Relaxed structures from a DFT study of Fe on Al's site at the threading screw (c-type) dislocation in AlN (P63mc)

They can include metastable forms and reference structures, such as a clean host or a free molecule. Learned potentials proposed many of the starting structures, and made any amorphous part.

The defect in the dipole's cell (Al335FeN336, net moment 5 μB), relaxed in r2SCAN:
672
Lattice="17.0646 -18.8737 2.4891 20.2065 18.8737 -2.4891 0 0 9.9566" pbc="T T T"
N 26.643 11.683 -1.417
N 17.379 11.67 -1.331
N 15.845 14.323 -1.319
N 20.459 11.692 -1.206
N 23.552 11.694 -1.235
N 18.91 14.404 -1.102
N 22.006 14.403 -1.051
Al 14.231 9.886 -1.022
Al 26.67 9.881 -0.872
Al 15.802 7.221 -0.823
Al 17.353 9.881 -0.765
Al 15.798 12.536 -0.825
N 20.449 17.108 -0.799
Al 25.117 7.19 -0.744
Al 20.454 9.887 -0.653
Al 23.561 9.888 -0.689
Al 25.118 12.579 -0.675
Al 17.35 4.503 -0.554
Al 18.902 7.189 -0.646
Al 22.01 7.189 -0.619
Al 18.899 12.583 -0.624
Al 22.007 12.584 -0.574
Al 20.456 4.496 -0.463
Al 23.574 4.493 -0.517
Al 17.338 15.271 -0.519
Al 20.451 15.277 -0.392
Al 18.907 1.809 -0.228
Al 22.021 1.806 -0.218
N 4.913 4.505 -0.109
N 31.185 1.859 -0.011
Al 23.53 -0.882 0.119
Al 1.797 0.884 0.086
Al 4.895 0.883 0.088
Al 35.952 0.881 0.132
N 7.979 4.614 0.096
Al 14.121 -0.92 0.201
Al 7.939 0.927 0.249
N 9.334 2.074 0.172
N 32.83 4.518 0.211
Al 26.572 -0.927 0.306
Al 32.758 0.923 0.257
N 9.599 7.206 0.402
Al 15.769 -3.575 0.495
Al 25.082 -3.594 0.532
Al 6.453 3.595 0.48
N 11.157 9.892 0.545
N 11.067 -4.499 0.601
N 11.159 4.503 0.588
N 29.789 -4.503 0.672
Al 29.694 -1.5 0.738
Al 11.064 1.5 0.673
N 29.71 4.503 0.684
Al 12.667 -3.525 0.825
Al 7.979 6.349 0.807
N 12.71 7.204 0.76
Al 26.602 -6.345 0.896
Al 31.31 3.528 0.898
Al 9.447 3.772 0.882
N 28.188 7.193 0.882
N 14.259 9.899 0.88
Al 28.075 -3.77 0.955
N 12.874 1.962 1.04
N 26.633 9.878 1.027
N 7.977 -4.485 1.056
N 31.505 -1.96 1.104
N 26.621 4.487 1.128
N 14.283 4.553 1.098
N 15.818 7.21 1.078
N 17.362 9.899 1.134
N 15.806 12.601 1.07
Al 11.131 -6.282 1.179
N 9.561 -1.736 1.222
Al 11.118 6.303 1.167
N 25.083 7.188 1.152
N 20.451 9.895 1.247
N 23.542 9.896 1.211
N 25.09 12.596 1.227
Al 9.572 -8.988 1.32
Al 29.741 -6.299 1.271
N 4.9 -4.476 1.346
N 28.199 1.737 1.288
N 17.348 4.473 1.345
Al 29.78 6.282 1.282
N 18.903 7.182 1.254
N 21.996 7.184 1.282
Al 12.673 8.997 1.319
N 18.905 12.607 1.275
N 21.997 12.602 1.325
N 20.445 4.473 1.438
N 23.544 4.476 1.386
N 17.348 15.313 1.372
Al 9.565 -3.617 1.511
N 6.427 -1.775 1.527
Al 28.222 8.983 1.468
Al 14.221 11.689 1.475
N 20.447 15.304 1.506
Al 8.016 -6.299 1.552
Al 31.332 -3.677 1.633
N 34.402 -1.746 1.629
N 15.771 1.749 1.581
N 25.068 1.776 1.574
Al 28.208 3.618 1.584
Al 12.704 3.682 1.559
Al 14.237 6.344 1.576
Al 26.662 6.298 1.64
Al 15.788 9.006 1.622
N 3.347 -1.77 1.667
N 18.883 1.769 1.673
N 21.988 1.77 1.684
Al 25.105 8.984 1.719
Al 17.339 11.689 1.747
Al 26.652 11.652 1.666
Al 15.763 14.389 1.734
Al 17.336 6.296 1.814
Al 18.894 8.988 1.8
Al 22.001 8.989 1.835
Al 23.554 11.684 1.842
Al 6.467 -3.609 1.915
Al 15.774 3.607 1.916
Al 20.446 6.292 1.914
Al 23.554 6.294 1.864
Al 20.445 11.686 1.87
N 17.305 -0.928 1.994
N 20.428 -0.922 1.986
N 23.533 -0.929 2.025
N 1.792 0.924 1.987
N 4.898 0.929 1.994
N 35.941 0.932 2.027
Al 25.109 3.61 1.968
Al 18.881 14.384 1.973
Al 21.998 14.379 2.026
Al 3.356 -3.6 2.074
N 14.096 -0.974 2.121
N 7.945 0.94 2.114
Al 18.886 3.601 2.078
Al 21.997 3.601 2.093
Al 7.881 -0.886 2.223
N 26.576 -0.938 2.17
Al 32.77 -0.944 2.246
Al 10.669 -0.716 2.203
Al 14.138 0.948 2.189
N 32.734 0.977 2.176
N 18.865 -14.378 2.33
N 18.874 -3.608 2.263
N 21.991 -3.609 2.283
Al 4.891 -0.911 2.335
Al 29.309 0.717 2.268
Al 17.319 0.911 2.339
Al 26.521 0.889 2.278
Al 20.433 17.07 2.272
N 15.741 -14.375 2.421
N 20.437 -6.289 2.437
N 15.752 -3.613 2.39
N 25.101 -3.619 2.437
Al 1.796 -0.909 2.374
Al 35.952 -0.908 2.372
Al 20.433 0.911 2.373
Al 23.529 0.912 2.366
N 10.973 1 2.434
N 6.474 3.618 2.386
N 17.314 -11.692 2.511
N 20.425 -11.685 2.481
N 18.874 -8.987 2.519
N 17.314 -6.292 2.488
N 23.548 -6.3 2.541
N 29.605 -1 2.499
N 23.522 -11.647 2.606
N 15.763 -8.995 2.629
N 21.986 -8.974 2.551
N 14.201 -11.671 2.692
N 25.102 -8.995 2.737
N 14.207 -6.335 2.692
N 12.637 -3.678 2.73
Al 15.743 -1.764 2.73
Al 18.872 -1.778 2.669
Al 21.981 -1.779 2.688
Al 3.348 1.78 2.673
N 9.553 3.697 2.741
N 8.026 6.326 2.707
N 26.648 -6.325 2.795
N 28.178 -3.696 2.813
Al 25.064 -1.784 2.82
Al 6.433 1.783 2.774
Al 34.381 1.766 2.778
N 31.282 3.682 2.803
Al 17.313 -15.296 2.872
Al 20.419 -15.297 2.853
N 12.641 -8.988 2.885
Al 20.433 -4.473 2.917
Al 14.206 -15.295 3.039
Al 18.874 -12.6 3.031
N 11.075 -11.674 2.995
Al 17.328 -4.473 2.969
Al 23.533 -4.482 3.006
Al 9.491 1.852 3.045
Al 4.908 4.479 2.967
Al 15.771 -12.597 3.134
Al 21.97 -12.59 3.08
Al 17.329 -9.9 3.131
Al 20.432 -9.89 3.094
Al 18.883 -7.173 3.057
Al 21.978 -7.175 3.1
N 11.083 -6.299 3.08
Al 28.122 -1.851 3.109
N 11.16 6.279 3.068
Al 23.515 -9.87 3.226
N 9.533 -8.987 3.218
Al 15.79 -7.201 3.193
N 29.78 -6.278 3.172
Al 14.243 -4.534 3.177
Al 7.976 4.523 3.227
Al 32.887 4.536 3.249
N 29.734 6.303 3.184
N 12.712 8.974 3.219
Al 14.229 -9.886 3.326
Al 25.071 -7.198 3.283
Al 26.602 -4.52 3.298
Al 12.726 -1.955 3.317
Al 12.67 -12.581 3.377
N 9.422 -3.723 3.381
Al 31.367 1.958 3.383
N 28.19 8.992 3.368
N 14.265 11.677 3.372
Al 26.635 -9.877 3.476
Al 12.678 -7.199 3.477
N 7.955 -6.328 3.452
N 31.297 -3.523 3.53
N 12.672 3.526 3.457
N 28.07 3.726 3.454
N 14.252 6.274 3.47
N 26.608 6.333 3.542
Al 9.567 7.194 3.473
N 15.81 8.978 3.52
Al 11.121 -9.893 3.623
Al 28.187 -7.187 3.586
N 25.08 8.997 3.62
Al 11.127 9.891 3.625
N 17.367 11.682 3.643
N 26.634 11.672 3.567
N 15.833 14.387 3.617
Al 11.1 -4.51 3.666
Al 11.075 4.498 3.686
Al 29.745 4.512 3.75
N 17.35 6.27 3.713
N 18.907 8.977 3.699
N 21.997 8.985 3.737
N 23.548 11.7 3.743
Al 9.566 -7.206 3.837
Al 29.701 -4.493 3.769
N 6.426 -3.576 3.825
N 10.961 -1.372 3.799
N 15.789 3.564 3.807
N 20.446 6.274 3.814
N 23.536 6.279 3.766
Al 12.664 7.191 3.85
N 20.456 11.692 3.772
N 29.605 1.371 3.865
N 25.074 3.578 3.878
N 18.909 14.398 3.876
N 22.008 14.405 3.927
N 3.337 -3.572 3.974
N 18.889 3.574 3.976
N 21.985 3.573 3.993
Al 28.216 7.205 3.952
Al 14.228 9.885 3.958
N 7.9 -0.869 4.07
N 14.13 0.868 4.104
N 26.545 0.87 4.126
Al 26.661 9.878 4.11
Al 15.79 12.575 4.13
Al 7.965 -4.593 4.172
Al 9.285 -2.054 4.206
N 4.876 -0.878 4.234
N 32.757 -0.864 4.161
N 17.313 0.879 4.231
Al 14.2 4.489 4.151
Al 26.61 4.593 4.244
Al 15.778 7.192 4.154
Al 25.091 7.219 4.237
Al 17.341 9.883 4.208
N 20.466 17.106 4.173
Al 31.093 -1.763 4.327
N 1.786 -0.879 4.272
N 35.941 -0.874 4.264
N 20.43 0.882 4.272
N 23.521 0.879 4.265
Al 12.466 1.769 4.262
Al 27.928 2.054 4.27
Al 18.887 7.188 4.33
Al 20.447 9.887 4.324
Al 23.551 9.897 4.289
Al 25.116 12.583 4.303
Al 4.898 -4.503 4.424
Al 17.317 4.494 4.421
Al 21.995 7.194 4.36
Al 18.896 12.58 4.353
Al 22.005 12.586 4.404
Al 20.436 4.497 4.515
Al 23.541 4.503 4.465
Al 17.345 15.266 4.457
N 15.808 -1.817 4.625
N 18.899 -1.805 4.567
N 22.017 -1.804 4.589
Al 34.343 -1.799 4.649
N 3.376 1.807 4.573
Al 15.712 1.804 4.601
Al 20.456 15.275 4.583
Al 6.428 -1.809 4.664
N 25.154 -1.808 4.722
N 6.515 1.807 4.675
Al 18.867 1.808 4.743
Al 25.069 1.809 4.71
N 34.443 1.826 4.673
N 17.308 -15.263 4.772
N 20.424 -15.265 4.754
N 20.454 -4.484 4.818
Al 3.341 -1.808 4.751
Al 21.981 1.808 4.767
N 14.187 -15.258 4.934
N 18.876 -12.582 4.932
N 18.887 -7.122 4.947
N 17.33 -4.492 4.868
N 23.573 -4.498 4.91
N 9.697 1.856 4.903
N 4.938 4.494 4.87
N 15.754 -12.585 5.033
N 21.992 -12.581 4.981
N 17.273 -9.928 5.025
N 20.493 -9.915 4.987
N 22.001 -7.183 5.002
N 28.335 -1.858 4.967
N 23.555 -9.874 5.125
N 15.788 -7.223 5.093
N 14.267 -4.61 5.073
N 12.914 -2.07 5.15
Al 17.352 -0.88 5.066
Al 20.451 -0.881 5.064
Al 23.568 -0.878 5.11
Al 1.816 0.884 5.064
Al 4.932 0.88 5.078
Al 35.99 0.885 5.098
N 8.057 4.514 5.117
N 32.908 4.619 5.146
Al 17.305 -17.093 5.175
N 14.2 -9.874 5.225
N 25.115 -7.201 5.181
N 26.691 -4.517 5.189
Al 14.308 -0.922 5.226
Al 26.762 -0.922 5.235
Al 8.127 0.922 5.179
N 31.553 2.078 5.217
N 12.648 -12.536 5.268
Al 18.894 -3.574 5.34
Al 32.947 0.929 5.285
Al 18.871 -14.4 5.407
N 26.674 -9.888 5.375
N 12.648 -7.201 5.38
Al 22.004 -3.571 5.361
N 9.612 7.194 5.371
Al 15.765 -14.402 5.5
N 11.087 -9.885 5.524
N 28.239 -7.201 5.485
Al 20.447 -6.261 5.521
Al 15.791 -3.587 5.457
Al 25.108 -3.578 5.528
Al 6.478 3.577 5.475
N 11.16 9.882 5.525
Al 17.325 -11.713 5.593
Al 20.431 -11.703 5.563
Fe 18.885 -8.98 5.591
Al 21.992 -8.972 5.637
Al 17.335 -6.271 5.568
Al 23.544 -6.276 5.622
N 11.088 -4.499 5.566
N 11.18 4.5 5.579
Al 23.515 -11.671 5.692
Al 15.784 -8.999 5.715
N 9.537 -7.197 5.738
N 29.81 -4.503 5.663
Al 11.183 -1.496 5.651
Al 29.825 1.502 5.717
N 29.73 4.507 5.65
N 12.707 7.189 5.747
Al 14.232 -11.674 5.763
Al 25.089 -8.986 5.816
Al 14.267 -6.344 5.784
Al 9.58 3.527 5.803
Al 8.019 6.293 5.778
Al 26.644 -6.292 5.867
Al 12.799 -3.767 5.859
Al 28.21 -3.527 5.877
Al 31.443 3.773 5.933
N 28.187 7.21 5.853
N 14.263 9.88 5.857
Al 12.673 -8.992 5.964
N 9.373 -1.958 6.018
N 14.27 4.485 6.034
N 26.643 9.902 6.009
N 15.846 12.542 6.031
Al 11.123 -11.678 6.081
Al 11.129 -6.298 6.145
N 7.965 -4.549 6.076
N 28.014 1.962 6.082
N 26.61 4.555 6.148
N 15.812 7.187 6.05
N 25.079 7.212 6.137
N 17.37 9.874 6.107
N 12.687 1.738 6.2
Al 11.116 6.283 6.157
Al 29.778 6.304 6.25
N 18.906 7.176 6.231
N 20.455 9.891 6.226
N 23.544 9.905 6.19
N 25.103 12.608 6.203
Al 9.572 -8.99 6.295
Al 29.739 -6.282 6.262
N 4.899 -4.469 6.324
N 31.32 -1.735 6.267
N 17.348 4.475 6.324
N 21.997 7.184 6.261
Al 12.676 8.985 6.297
N 18.917 12.595 6.255
N 22.006 12.604 6.304
N 20.45 4.471 6.416
N 23.546 4.473 6.365
Al 28.228 8.998 6.446
Al 14.238 11.668 6.441
N 17.381 15.297 6.367
Al 9.543 -3.677 6.537
N 15.82 1.776 6.505
Al 12.683 3.619 6.49
Al 14.232 6.299 6.53
N 20.469 15.303 6.482
Al 8.01 -6.339 6.554
Al 31.311 -3.617 6.563
N 34.451 -1.774 6.553
N 6.476 -1.745 6.56
N 25.117 1.748 6.607
N 18.901 1.771 6.645
Al 28.187 3.68 6.611
Al 26.658 6.343 6.642
Al 15.789 8.986 6.594
Al 26.676 11.687 6.644
N 3.365 -1.766 6.652
N 22.007 1.767 6.668
Al 25.109 9.005 6.702
Al 17.362 11.653 6.725
Al 15.844 14.281 6.733
Al 17.338 6.294 6.792
Al 23.558 6.295 6.843
Al 18.902 8.978 6.778
Al 22.007 8.989 6.814
Al 20.458 11.682 6.85
Al 23.565 11.692 6.82
Al 6.473 -3.603 6.895
Al 15.781 3.61 6.894
Al 25.117 3.606 6.948
Al 20.45 6.289 6.893
N 17.35 -0.928 6.972
N 20.457 -0.923 6.965
N 23.579 -0.93 7.005
N 1.819 0.925 6.965
N 4.942 0.932 6.973
N 35.986 0.932 7.004
Al 18.913 14.372 6.954
Al 22.018 14.38 7.004
N 17.326 -17.062 7.074
Al 3.361 -3.598 7.056
N 14.303 -0.938 7.092
N 32.943 0.94 7.149
N 8.151 0.977 7.099
Al 18.893 3.601 7.052
Al 22.005 3.599 7.075
N 18.891 -3.609 7.242
N 26.785 -0.976 7.155
Al 8.109 -0.944 7.168
Al 30.211 -0.715 7.247
Al 11.578 0.719 7.181
Al 14.367 0.888 7.202
Al 26.749 0.946 7.224
N 18.88 -14.378 7.308
N 22.007 -3.61 7.261
Al 4.929 -0.908 7.317
Al 32.998 -0.887 7.256
Al 35.99 -0.909 7.345
Al 17.358 0.913 7.313
Al 23.568 0.91 7.35
Al 20.474 17.067 7.257
N 15.766 -14.367 7.4
N 20.441 -6.294 7.421
N 15.776 -3.617 7.364
N 25.124 -3.618 7.423
N 11.274 -0.997 7.412
Al 1.814 -0.908 7.352
Al 20.453 0.911 7.351
N 6.493 3.617 7.37
N 17.324 -11.686 7.492
N 20.439 -11.687 7.464
N 21.994 -8.987 7.536
N 17.329 -6.297 7.469
N 23.556 -6.3 7.521
N 29.914 1.002 7.478
N 23.548 -11.679 7.588
N 15.774 -8.989 7.613
N 18.881 -8.992 7.561
Al 18.9 -1.779 7.65
Al 3.375 1.781 7.648
N 14.223 -11.641 7.663
N 25.109 -9.003 7.713
N 14.224 -6.322 7.684
N 12.695 -3.694 7.718
Al 22.009 -1.78 7.664
Al 6.504 1.767 7.709
N 9.609 3.68 7.709
N 8.038 6.336 7.67
Al 20.435 -15.298 7.832
N 26.664 -6.338 7.758
N 28.237 -3.682 7.782
Al 15.815 -1.781 7.752
Al 25.138 -1.767 7.756
Al 34.455 1.786 7.799
N 31.34 3.699 7.792
Al 17.33 -15.295 7.851
N 12.644 -8.977 7.864
Al 17.343 -4.478 7.944
Al 20.444 -4.474 7.895
Al 4.917 4.476 7.948
Al 14.23 -15.278 8.001
Al 18.883 -12.598 8.01
N 11.088 -11.66 7.984
N 11.088 -6.274 8.046
Al 23.546 -4.478 7.988
Al 12.756 -1.849 8.023
Al 15.781 -12.589 8.108
Al 21.984 -12.6 8.061
Al 17.329 -9.901 8.134
Al 20.443 -9.897 8.096
Al 18.889 -7.174 8.057
Al 21.986 -7.18 8.078
Al 31.397 1.853 8.088
N 11.164 6.299 8.059
N 29.739 6.282 8.15
Al 23.53 -9.89 8.2
N 9.537 -8.967 8.197
Al 15.802 -7.195 8.18
N 29.785 -6.303 8.163
Al 14.272 -4.519 8.204
Al 26.632 -4.536 8.227
Al 8.004 4.536 8.156
N 12.714 8.984 8.196
Al 14.237 -9.868 8.305
Al 25.08 -7.203 8.253
Al 9.52 1.958 8.296
Al 32.917 4.524 8.277
N 28.195 8.981 8.346
N 14.269 11.672 8.342
Al 12.71 -12.525 8.364
N 7.996 -6.269 8.449
N 31.45 -3.725 8.432
N 9.575 -3.522 8.435
Al 28.153 -1.957 8.361
N 12.825 3.724 8.36
N 14.292 6.329 8.431
Al 26.638 -9.891 8.452
Al 12.682 -7.187 8.451
N 28.222 3.526 8.508
N 26.649 6.277 8.537
Al 9.567 7.197 8.456
N 15.822 8.994 8.495
Al 11.124 -9.877 8.605
Al 28.19 -7.197 8.57
Al 11.146 4.511 8.645
N 25.095 8.982 8.6
Al 11.124 9.884 8.603
Al 11.173 -4.494 8.664
Al 29.774 -4.511 8.728
Al 29.818 4.497 8.747
N 17.364 6.278 8.695
N 23.551 6.27 8.741
N 18.916 8.974 8.68
N 22.005 8.981 8.715
Al 9.584 -7.186 8.828
N 6.458 -3.56 8.786
N 29.914 -1.371 8.843
N 11.285 1.375 8.778
N 15.822 3.577 8.803
N 25.107 3.564 8.839
N 20.458 6.272 8.793
Al 12.681 7.205 8.816
Al 28.233 7.19 8.941
N 3.359 -3.571 8.954
N 14.346 0.87 9.049
N 18.912 3.574 8.952
N 22.008 3.572 8.973
Al 8.047 -4.485 9.13
N 8.118 -0.864 9.082
N 32.974 -0.868 9.104
N 26.762 0.866 9.138
Al 31.592 -2.053 9.248
Al 9.781 -1.765 9.24
N 4.934 -0.875 9.21
N 35.999 -0.876 9.244
N 17.371 0.879 9.212
N 23.578 0.877 9.242
Al 12.962 2.056 9.184
Al 26.692 4.487 9.201
Al 14.282 4.594 9.15
N 1.818 -0.879 9.25
N 20.462 0.881 9.25
Al 28.425 1.766 9.304
Al 4.93 -4.491 9.399
N 3.349 1.81 9.547
Al 6.535 -1.801 9.58
N 18.872 -1.805 9.551
N 21.987 -1.809 9.563
N 6.439 1.824 9.605
Al 15.819 1.81 9.642
Al 25.176 1.802 9.627
N 20.437 -15.263 9.731
Al 3.381 -1.805 9.722
N 15.732 -1.804 9.653
N 25.076 -1.824 9.651
Al 34.451 -1.807 9.689
N 34.366 1.81 9.7
N 17.323 -15.261 9.752
N 17.31 -4.492 9.846
N 20.433 -4.492 9.795
N 14.211 -15.252 9.906
N 18.878 -12.578 9.909
N 23.546 -4.507 9.888
N 12.551 -1.854 9.88
N 15.763 -12.57 10.008
N 21.991 -12.579 9.96
N 17.317 -9.888 10.032
N 20.438 -9.887 9.995
N 18.876 -7.181 9.958
N 21.989 -7.188 9.977
Al 20.432 -0.882 10.042
N 23.54 -9.884 10.097
N 15.764 -7.194 10.076
N 26.61 -4.616 10.123
N 14.19 -4.512 10.095
Al 17.316 -0.878 10.055
Al 17.332 -17.091 10.157
N 14.205 -9.871 10.203
N 25.088 -7.23 10.152
N 27.966 -2.076 10.194
N 12.664 -12.545 10.263
N 12.635 -7.193 10.349
Al 18.878 -3.574 10.32
Al 21.984 -3.576 10.339
Al 18.88 -14.396 10.385
N 26.667 -9.889 10.354
Al 15.779 -14.389 10.475
Al 20.429 -11.694 10.54
N 11.089 -9.884 10.502
N 28.224 -7.208 10.472
Al 17.328 -6.272 10.549
Al 20.433 -6.271 10.497
Al 17.331 -11.695 10.569
Al 18.881 -8.981 10.569
Al 21.979 -8.976 10.609
Al 23.53 -6.285 10.595
Al 23.518 -11.675 10.662
Al 15.782 -8.982 10.691
N 9.54 -7.191 10.725
Al 14.241 -11.669 10.751
Al 25.072 -9.002 10.793
Al 14.228 -6.291 10.757
Al 12.675 -8.983 10.942
Al 11.125 -11.681 11.054
N 17.298 -17.064 12.058
